Relaxed structures: amorphous As22Si21Te57

A learned potential made each cell by melting and quenching, and DFT then relaxed it at 0 K.

A cell of the glass, with its volume free (As22Si21Te57), relaxed in r2SCAN+rVV10:
100
Lattice="15.1159 0 0 0 15.1159 0 0 0 15.1159" pbc="T T T"
Te 12.782 0.074 0.358
As 9.439 3.138 0.547
Te 7.583 9.812 0.49
Si 0.837 10.229 0.464
As 3.163 10.936 0.52
Te 4.506 1.511 0.583
Si 10.406 14.397 0.632
Te 6.385 13.587 1.206
Te 0.535 2.407 1.682
Te 1.796 13.675 1.849
Te 6.051 5.071 1.942
Te 9.099 0.947 1.961
Si 7.896 11.777 2.024
Te 10.422 12.302 2.058
Te 3.317 5.141 2.211
Si 2.956 2.63 2.276
Te 3.906 9.156 2.31
Si 10.12 4.333 2.531
Te 9.707 6.848 2.58
Te 14.999 10.008 2.797
Te 12.528 3.863 2.979
Si 0.356 0.311 3.086
Te 13.147 14.473 3.244
Te 6.52 2.985 3.789
Si 2.142 9.978 3.952
Te 6.247 14.035 4.041
As 6.854 11.47 4.162
Si 8.885 3.599 4.385
Te 3.441 1.874 4.631
As 12.706 5.62 4.904
Te 11.023 10.551 4.864
Te 2.753 12.231 4.921
Si 10.513 6.527 4.953
Te 0.961 0.802 5.47
Te 0.84 6.433 5.476
Te 9.861 1.644 5.64
Si 8.665 11.121 5.685
Te 4.637 7.67 5.754
Si 2.243 8.483 5.766
As 8.839 5.266 6.068
Te 13.321 14.476 6.223
As 10.703 8.396 6.423
Te 8.089 8.733 6.354
Te 14.433 10.422 6.699
Si 10.196 3.644 7.162
Te 5.956 13.666 7.248
Te 12.594 4.472 7.265
Si 2.725 11.503 7.342
As 1.852 5.14 7.521
Te 8.686 12.793 7.649
Te 5.612 4.229 7.738
Si 4.05 6.2 7.722
Si 14.399 12.769 7.734
As 1.538 9.508 7.818
Te 5.086 11.196 8.225
Te 11.263 11.193 8.626
Te 1.599 13.327 8.667
Te 7.539 1.131 8.883
Te 11.698 15.06 9.307
Te 9.406 3.146 9.52
Te 0.57 6.245 9.523
Te 4.124 7.956 9.629
Te 1.281 2.142 9.742
As 13.014 12.827 9.739
As 8.181 9.567 9.857
As 4.931 4.067 10.275
Te 9.8 7.509 10.454
Te 12.597 3.645 10.581
Si 15.103 4.085 10.671
Si 6.112 2.011 10.786
As 9.826 11.176 10.878
As 6.899 5.408 11.006
Te 13.536 9.363 10.993
Te 4.365 0.21 11.236
Si 5.617 7.304 11.575
Si 11.104 9.298 11.664
As 5.029 10.768 11.732
Te 12.095 1.171 11.793
Si 2.415 1.663 11.943
As 6.962 9.238 12.009
As 1.695 9.132 12.344
Te 1.247 11.812 12.448
Te 7.596 2.235 12.847
Te 10.782 5.168 12.876
Te 6.407 12.715 12.856
Te 0.222 4.388 13.138
Te 2.916 3.812 13.222
As 6.648 4.656 13.33
Te 0.967 0.236 13.398
Te 9.597 13.846 13.428
Si 13.773 9.646 13.499
As 8.493 11.273 13.517
As 3.753 9.578 13.586
Te 4.603 7.118 13.948
Te 11.375 9.186 14.194
Te 8.606 6.165 14.274
As 0.463 8.25 14.282
As 14.582 11.766 14.345
Te 11.861 2.963 14.582
As 3.085 14.586 14.858

A cell of the glass, with its volume free (As22Si21Te57), relaxed in r2SCAN+rVV10:
100
Lattice="14.9955 0 0 0 14.9955 0 0 0 14.9955" pbc="T T T"
Te 10.238 1.031 0.051
Te 6.432 9.415 0.082
Te 14.845 0.812 0.196
As 3.235 6.996 0.155
Te 14.778 11.584 0.153
Si 12.277 12.049 0.277
Si 10.943 4.599 0.441
Te 3.991 13.439 0.395
As 4.192 1.074 0.739
As 9.116 3.202 1.103
Te 10.284 6.949 1.183
Te 7.76 13.194 1.275
Te 13.153 4.086 1.487
Si 4.682 8.294 1.498
Te 14.015 8.532 1.849
As 2.182 6.012 2.16
Te 2.141 1.735 2.357
Te 3.006 9.957 2.398
Te 11.916 13.296 2.415
Te 6.019 1.451 2.565
Te 6.099 6.712 2.925
Si 1.304 8.11 2.89
Te 5.712 12.452 2.947
Si 9.564 12.527 2.936
Te 9.358 10.073 3.406
Te 9.763 2.914 3.622
Si 11.815 4.404 3.572
Te 1.368 13.298 3.599
As 10.824 6.597 3.705
Si 3.865 6.066 3.903
As 13.098 7.552 4.095
Si 2.863 0.198 4.291
As 5.273 14.773 4.386
Te 13.908 1.448 4.619
Te 3.267 3.85 4.894
Te 9.025 13.841 5.033
Te 13.506 4.052 5.42
Te 0.961 7.793 5.399
Te 3.717 7.807 5.717
Te 12.708 9.475 5.784
As 10.13 10.032 5.937
Te 1.813 11.86 5.951
Te 13.036 12.974 6.194
Si 10.587 12.383 6.378
As 2.118 0.725 6.55
Te 6.626 11.599 6.627
Si 12.803 0.454 6.677
Te 7.545 7.612 6.793
Te 6.782 4.262 6.95
Te 6.24 1.508 7.092
Te 10.581 1.594 7.05
As 3.385 13.631 7.098
As 3.751 4.453 7.381
Te 10.758 5.506 7.466
Si 3.825 2.055 7.653
Te 0.971 4.317 7.963
As 4.77 10.318 8.027
Si 9.112 6.944 8.714
Si 6.419 8.758 8.769
Te 10.101 12.873 8.8
Te 13.909 0.829 8.935
Te 14.638 7.588 8.901
Si 7.772 11.923 8.866
Te 13.825 10.272 9.123
Si 11.735 2.11 9.249
Te 10.237 9.081 9.408
Te 2.377 12.844 9.393
Te 12.317 4.586 9.514
As 5.467 6.853 9.8
As 6.233 13.484 9.802
Te 3.217 1.615 10.101
Te 7.59 3.525 10.181
Si 1.707 3.638 10.233
As 7.899 9.948 10.238
As 4.57 11.651 10.17
Si 7.659 6.028 10.376
Te 10.373 0.828 10.965
As 2.648 5.688 11.06
Si 14.836 7.544 11.431
As 14.023 10.617 11.713
Te 4.821 8.411 11.811
As 0.067 3.422 11.973
Te 1.403 9.46 12.039
Te 7.319 13.524 12.198
Te 4.258 4.206 12.543
Te 12.795 8.442 12.613
Te 13.641 14.976 12.627
As 0.761 5.736 12.654
Te 8.458 6.824 12.657
As 7.68 3.125 12.822
Si 9.91 2.333 12.918
Te 2.69 13.602 12.872
Te 11.351 4.447 12.962
Te 6.263 0.923 13.08
Te 11.382 13.01 13.171
Si 6.199 7.344 13.598
Te 1.873 2.625 13.726
Si 0.423 13.684 13.896
Te 10.457 10.504 14.599
As 5.13 5.468 14.746

A cell of the glass, with its volume free (As22Si21Te57), relaxed in r2SCAN+rVV10:
100
Lattice="15.211 0 0 0 15.211 0 0 0 15.211" pbc="T T T"
Te 1.016 2.059 0.209
Si 8.93 12.04 0.252
As 2.359 15.074 0.645
Si 9.8 3.647 0.74
Te 0.244 6.303 0.771
As 14.384 11.523 0.777
Te 3.194 11.315 1.301
Te 5.604 14.096 1.325
Te 9.435 14.269 1.332
Te 11.792 8.87 1.474
As 11.908 3.153 1.77
Te 7.95 10.297 1.822
As 12.646 12.761 2.035
Si 10.517 6.738 2.08
Te 7.789 3.273 2.211
As 4.014 0.739 2.321
Te 3.296 8.759 2.268
As 1.673 4.904 2.501
As 0.932 11.772 2.479
Si 1.148 14.132 2.512
Te 0.196 2.75 2.783
Si 7.52 13.92 2.948
As 12.198 5.271 3.046
Te 13.984 14.881 2.959
Te 5.01 5.68 3.513
Te 10.887 1.455 3.607
Te 8.498 7.142 3.566
Te 13.265 9.066 3.836
Si 8.13 11.831 3.791
Si 12.493 11.458 4.09
Si 8.762 4.678 4.18
Te 2.781 14.762 4.321
As 5.297 3.291 4.544
Te 0.762 6.23 4.603
Te 7.369 0.126 5.02
As 10.935 5.002 5.142
Te 10.215 11.761 5.226
Te 2.547 11.067 5.373
Te 6.318 11.235 5.462
Si 11.661 2.775 5.583
Te 4.344 7.313 5.765
Te 14.085 2.445 5.986
Te 7.405 3.798 6.085
Te 13.806 12.329 6.08
Si 2.518 5.533 6.232
As 0.145 10.234 6.151
Te 3.44 3.228 6.413
Si 6.564 13.475 6.611
Te 13.651 7.693 7.51
Te 10.453 1.71 7.568
Te 3.284 9.825 7.795
Te 4.413 14.197 7.754
Te 5.935 6.723 8.016
Te 9.923 5.787 8.345
Te 1.641 5.99 8.521
As 0.857 10.716 8.461
Te 14.085 3.689 8.627
Te 8.067 13.318 8.673
Si 11.768 7.28 9.142
Si 11.972 2.526 9.399
Si 3.925 6.307 9.52
As 14.994 8.76 9.534
Si 6.151 14.725 9.512
Te 6.938 1.931 9.558
Te 10.939 9.644 9.635
As 4.409 2.417 9.998
Si 13.224 10.056 10.553
Te 13.374 12.575 10.587
Te 10.554 4.303 10.773
Te 7.454 8.867 10.838
Si 4.431 4.567 10.979
As 1.86 13.68 11.004
Te 12.189 0.719 11.084
Te 3.487 8.178 11.143
Te 14.316 4.961 11.433
As 12.178 6.423 11.375
As 5.635 14.467 11.836
Te 1.747 0.879 12.125
Si 4.271 1.218 12.051
Si 5.732 7.559 12.163
As 6.302 5.222 12.289
Si 0.083 12.607 12.261
Te 3.882 12.602 12.282
Te 9.741 12.852 12.399
Te 0.871 10.226 12.579
Te 2.576 4.51 12.726
Te 13.544 9.113 12.901
Te 12.174 2.958 13.042
Si 7.853 9.749 13.164
As 7.501 12.083 13.545
Te 10.231 9.087 13.791
Te 9.583 2.113 13.984
Te 5.429 2.024 14.16
As 4.785 4.586 14.209
As 10.995 11.554 14.319
Te 6.045 8.531 14.468
Te 14.625 13.691 14.465
Te 12.301 5.504 14.661
As 9.761 5.891 15.192
Te 2.647 7.398 15.175

A cell of the glass, with its volume free (As22Si21Te57), relaxed in r2SCAN+rVV10:
100
Lattice="14.8415 0 0 0 14.8415 0 0 0 14.8415" pbc="T T T"
Te 5.654 5.688 0.164
Te 14.44 5.134 0.284
Si 13.216 13.225 0.508
Te 10.812 12.579 0.71
Si 4.394 1.08 0.941
Te 13.105 0.88 1.095
Te 2.119 7.919 1.081
Te 4.857 12.075 1.144
Te 6.315 2.652 1.488
As 9.241 5.081 1.975
Si 11.372 8.025 2.107
Te 9.968 2.516 2.174
Te 8.941 8.67 2.277
Te 14.663 12.08 2.255
As 0.577 6.238 2.502
As 11.499 5.722 2.799
Te 5.573 6.308 2.832
Te 2.047 4.116 2.947
Te 3.363 0.394 3.14
Si 5.072 13.373 3.307
As 13.143 8.922 3.433
As 7.243 14.369 3.406
Te 14.417 0.458 3.561
As 12.494 11.325 3.582
Te 4.454 9.598 3.766
Te 8.188 11.969 3.836
As 7.763 5.457 4.023
As 8.676 7.677 4.699
Te 13.239 2.762 4.807
Si 10.797 6.62 4.886
As 11.09 14.536 4.913
Te 2.225 8.402 5.013
Si 4.432 11.791 4.987
Te 2.04 12.501 5.449
Te 3.015 4.705 5.5
As 12.477 8.103 5.699
Si 9.609 12.827 5.717
Te 6.683 0.35 5.907
Te 8.447 2.684 6.007
Te 14.458 6.368 5.956
As 13.189 11.351 5.962
Si 12.655 13.61 6.432
Te 10.715 10.656 6.521
As 14.736 14.719 6.673
Si 10.066 0.873 6.768
Te 2.637 2.355 6.807
Te 10.432 4.967 6.845
Si 13.526 1.838 7.139
Te 6.268 5.411 7.235
Te 5.727 11.448 7.156
Te 5.659 8.572 7.34
Si 3.112 8.458 7.432
As 8.58 14.015 7.568
As 8.575 6.655 7.908
Si 2.231 12.483 7.969
Te 0.364 3.374 8.327
Si 0.029 7.066 8.399
As 11.571 1.465 8.543
Si 2.208 10.234 8.679
Te 4.223 13.821 8.706
As 2.341 6.595 8.764
Te 14.554 9.57 8.833
Te 11.558 13.666 8.771
As 0.398 13.73 8.918
As 2.097 0.564 9.6
Te 5.509 4.594 9.746
Te 13.403 5.51 9.848
As 7.109 2.555 10.077
Te 11.247 7.565 10.129
Te 9.348 9.928 10.082
Si 9.159 6.051 10.178
Te 9.56 3.556 10.326
Te 3.3 10.003 10.942
Si 2.227 7.641 10.951
Te 0.225 2.074 11.173
Te 6.31 12.131 11.263
As 6.052 8.147 11.607
Te 2.913 14.119 11.683
Si 7.56 9.99 11.832
Te 11.78 11.373 11.773
Te 8.281 13.934 12.001
Te 0.107 8.252 12.226
Te 2.897 5.651 12.347
Te 5.874 2.562 12.44
Te 12.733 3.443 12.413
Te 7.995 6.517 12.377
Te 11.318 1.078 13.14
Te 14.115 12.499 13.11
Te 1.055 0.475 13.536
Te 10.568 4.966 13.901
Si 1.188 6.712 13.925
Si 10.831 10.602 13.982
Te 5.16 8.372 14.101
Si 7.555 1.903 14.218
Te 8.333 10.337 14.201
As 5.17 14.117 14.356
Si 9.786 2.669 14.47
Te 2.704 2.535 14.596
Te 12.146 8.499 14.565
As 7.639 14.372 14.55

A cell of the glass, with its volume free (As22Si21Te57), relaxed in r2SCAN+rVV10:
100
Lattice="14.9876 0 0 0 14.9876 0 0 0 14.9876" pbc="T T T"
Si 12.806 5.519 0.136
Te 6.623 3.615 0.25
Te 7.71 14.807 0.366
Te 13.925 9.278 0.693
Si 9.271 12.887 0.79
Si 5.221 14.638 0.961
Te 2.84 2.786 1.188
As 7.268 8.031 1.3
Te 0.699 12.691 1.266
Te 11.945 0.612 1.409
Si 5.198 1.958 1.575
Si 3.065 11.782 1.668
Te 6.468 10.3 2.448
Te 8.398 3.554 2.452
Te 5.315 6.623 2.475
Te 12.945 4.963 2.601
As 4.43 13.35 2.887
Te 0.492 5.996 2.985
Te 2.4 9.704 2.968
Te 11.596 11.226 2.951
As 9.442 12.68 3.173
As 2.397 14.764 3.249
Si 4.702 8.828 3.511
Te 10.313 0.105 3.61
Te 6.354 2.185 3.831
Te 14.011 1.548 3.997
Te 1.754 3.732 4.305
Te 13.427 8.552 4.692
Te 13.865 13.9 4.757
Te 9.229 8.725 4.909
As 1.375 13.102 4.878
Si 11.393 9.97 5.132
Te 3.425 1.14 5.266
Te 3.717 5.375 5.34
Te 5.292 9.198 5.952
As 11.174 5.386 6.099
As 7.239 6.121 6.377
Te 14.201 2.588 6.575
Si 9.463 6.985 6.706
As 8.052 3.849 6.806
Te 4.158 12.514 6.781
Te 13.227 6.873 6.856
As 2.23 14.329 6.858
Te 8.373 0.127 7.111
Te 11.378 11.562 7.098
Te 11.659 1.656 7.232
Te 0.673 10.641 7.195
As 2.428 6.335 7.449
As 5.825 3.034 7.473
Si 4.354 7.729 7.813
Si 11.18 3.976 8.083
Te 7.362 11.061 8.368
Si 2.76 11.232 8.469
Te 2.638 2.295 8.56
As 6.385 6.742 8.621
Si 6.961 1.42 8.751
Si 9.788 10.406 8.751
As 9.052 4.354 9.042
Te 9.987 7.919 9.002
Si 3.085 4.712 9.147
Si 5.431 4.652 9.185
Te 9.619 14.163 9.438
Te 13.4 13.848 9.53
Te 13.188 4.515 9.567
Te 14.47 9.861 9.565
Te 3.844 9.329 9.706
Te 5.485 14.749 9.905
Si 7.38 13.041 9.959
As 8.352 2.418 10.42
Te 2.266 12.837 10.368
Te 1.105 1.389 10.718
Si 14.844 12.11 10.682
As 1.534 5.083 10.927
Te 10.706 10.855 11.087
Te 6.373 3.865 11.39
As 12.723 0.433 11.556
Si 12.498 5.315 11.888
Te 7.747 8.177 11.986
Te 13.834 7.453 12.083
Te 2.98 6.695 12.321
Te 6.919 12.359 12.312
As 10.162 5.521 12.364
Si 8.586 10.509 12.448
As 1.507 3.196 12.509
Te 10.45 14.505 12.699
As 13.829 12.082 12.859
Te 10.612 3.032 13.12
Te 14.468 14.6 13.336
Te 2.448 10.098 13.406
Te 3.893 2.605 13.526
As 13.135 3.71 13.562
Te 3.839 14.042 13.911
Te 5.912 7.955 14.05
Si 0.334 10.995 14.425
Si 14.44 7.105 14.5
As 4.262 11.5 14.621
Te 10.548 6.6 14.745
Te 1.794 6.146 14.826
Te 9.288 10.464 14.896
As 11.436 13.49 14.926

A cell of the glass, with its volume free (As22Si21Te57), relaxed in r2SCAN+rVV10:
100
Lattice="14.8598 0 0 0 14.8598 0 0 0 14.8598" pbc="T T T"
Si 13.967 14.492 0.387
Te 4.52 14.576 0.49
As 11.953 0.858 1.022
As 8.54 12.404 0.974
Te 3.641 12.017 1.414
Te 11.716 4.849 1.475
Te 7.929 7.724 1.469
Te 1.013 4.418 1.55
Si 6.072 9.465 1.657
As 10.991 9.567 1.669
Te 7.866 14.826 1.803
Te 11.025 12.211 1.941
Te 13.56 9.023 2.071
Te 4.146 6.185 2.274
Te 14.585 12.974 2.309
Te 5.408 2.54 2.383
Te 2.2 9.508 2.369
Te 9.809 3.469 2.908
Te 6.927 11.559 2.922
Si 4.386 8.561 3.015
Te 13.911 2.232 3.497
Te 6.249 4.874 3.541
As 3.705 1.27 4.023
As 13.145 10.121 4.44
Te 10.585 14.559 4.617
Te 0.081 14.798 4.57
Te 10.264 7.399 4.836
Te 13.834 6.02 4.896
Te 11.49 2.587 4.97
Te 2.889 3.583 5.084
Te 9.488 11.919 5.132
Te 5.241 8.61 5.374
Si 12.551 8.105 5.571
Te 0.679 10.227 5.605
Te 4.904 11.379 5.814
Te 5.217 0.099 5.855
Te 2.049 6.556 6.353
As 8.843 8.886 6.467
Si 9.832 0.097 7.01
As 13.759 4.392 7.049
Te 8.528 2.313 7.135
Te 12.728 12.507 7.207
Te 0.462 1.214 7.403
Si 2.528 2.618 7.386
As 8.688 12.881 7.486
Te 7.766 6.721 7.586
Si 14.077 10.423 7.656
As 4.048 5.673 7.89
As 12.713 8.473 7.909
Te 1.921 13.508 7.852
Te 3.295 10.841 8.039
Te 4.687 1.562 8.156
Si 10.522 9.4 8.165
As 0.55 5.776 8.362
Si 10.614 11.768 8.392
Te 11.734 0.766 8.581
Te 11.641 5.034 8.589
Si 10.338 2.85 8.865
As 2.408 4.25 9.119
As 0.68 10.593 9.546
Te 4.05 7.647 9.639
Si 7.798 7.974 9.742
Te 6.954 10.377 9.824
As 0.296 13.017 9.864
As 10.109 8.329 10.266
Te 6.369 4.324 10.379
Te 7.8 0.896 10.502
Si 6.095 6.791 10.821
Te 10.67 12.273 10.887
Te 14.827 2.01 11.004
As 9.816 2.462 11.206
Si 9.126 10.29 11.155
Te 14.017 9.609 11.433
Te 4.207 12.743 11.37
Te 13.217 5.617 11.777
Si 1.78 13.326 11.765
Si 8.266 4.075 12.063
Te 3.868 1.916 12.215
Si 1.602 0.749 12.499
Si 0.151 4 12.521
Te 2.242 5.421 12.584
As 7.34 14.2 12.601
Te 9.622 6.067 12.874
Si 4.993 14.609 12.874
Te 1.359 9.687 13.044
Te 5.586 7.175 13.257
Te 13.529 12.787 13.399
As 8.664 10.01 13.485
Si 7.965 7.74 13.802
As 1.218 12.204 13.788
Te 10.62 14.761 13.775
Te 11.156 9.274 13.909
Si 8.287 0.737 14.273
Te 13.616 6.78 14.286
Te 7.583 3.146 14.351
Te 4.989 10.334 14.383
As 12.262 2.931 14.56
Si 14.668 3.075 14.651
As 1.002 1.026 14.827
As 1.39 6.49 14.804
